Relaxed point defects in Al2Pd (Im-3m)

Each is one defect in a periodic cell, named by the atoms that it adds and removes. Nearby atoms may have rearranged, and its site needn't be the most stable one. Unless it was free, the lattice is the bulk crystal's, which may come from another functional.

One Pd vacancy (Al56Pd27), relaxed in r2SCAN:
83
Lattice="-8.8047 -8.8047 0 -8.8047 0 8.8047 17.6094 17.6094 -17.6094" pbc="T T T"
Al 10.199 10.199 -16.215
Pd 13.207 13.207 -16.222
Al 16.215 16.215 -16.215
Al 11.7 11.7 -14.714
Al 14.714 14.714 -14.714
Pd 8.805 8.805 -14.585
Al 6.604 8.805 -13.185
Al 8.805 11.005 -13.185
Pd 10.192 13.207 -13.207
Pd 13.207 13.207 -13.207
Pd 13.207 16.222 -13.207
Pd 8.805 8.805 -11.831
Al 5.872 5.872 -11.738
Al 5.872 11.738 -11.738
Al 11.738 11.738 -11.738
Al 11.7 14.714 -11.7
Al 4.424 8.805 -11.005
Al 8.805 13.185 -11.005
Al 7.334 7.334 -10.276
Al 7.334 10.276 -10.276
Al 10.276 10.276 -10.276
Pd 4.402 4.402 -10.192
Al 10.199 16.215 -10.199
Al 2.201 4.381 -8.805
Al 4.424 6.604 -8.805
Pd 3.024 8.805 -8.805
Pd 5.778 8.805 -8.805
Pd 8.805 8.805 -8.805
Al 4.424 11.005 -8.805
Pd 8.805 11.831 -8.805
Al 6.604 13.185 -8.805
Pd 8.805 14.585 -8.805
Pd 4.402 4.402 -7.417
Al 1.395 7.41 -7.41
Al 1.471 1.471 -7.334
Al 7.334 7.334 -7.334
Al 7.334 10.276 -7.334
Al 0 4.381 -6.604
Al 4.424 8.805 -6.604
Al 2.933 2.933 -5.872
Al 2.896 5.909 -5.909
Al 5.872 5.872 -5.872
Al 5.872 11.738 -5.872
Pd 0 0 -5.778
Al -2.201 0 -4.424
Al 0 2.201 -4.424
Pd -1.388 4.402 -4.402
Pd 1.388 4.402 -4.402
Pd 4.402 4.402 -4.402
Al 0 6.604 -4.381
Pd 4.402 7.417 -4.402
Al 2.201 8.805 -4.381
Pd 4.402 10.192 -4.402
Pd 0 0 -3.024
Al -2.896 -2.896 -2.896
Al -2.896 2.896 -2.896
Al 2.896 2.896 -2.896
Al 2.933 5.872 -2.933
Al -4.424 0 -2.201
Al 0 4.424 -2.201
Al 1.471 7.334 -1.471
Pd -4.402 -4.402 -1.388
Al -1.395 -1.395 -1.395
Al -1.395 1.395 -1.395
Al 1.395 1.395 -1.395
Al -6.604 -4.381 0
Al -4.424 -2.201 0
Pd -5.778 0 0
Pd -3.024 0 0
Al -4.424 2.201 0
Pd 0 3.024 0
Al -2.201 4.424 0
Pd 0 5.778 0
Al -1.395 1.395 1.395
Al -7.334 -1.471 1.471
Al -8.805 -4.381 2.201
Al -4.424 0 2.201
Al -5.872 -2.933 2.933
Al -2.896 2.896 2.896
Pd -10.192 -4.402 4.402
Al -8.805 -2.201 4.381
Al -6.604 0 4.381
Pd -4.402 1.388 4.402
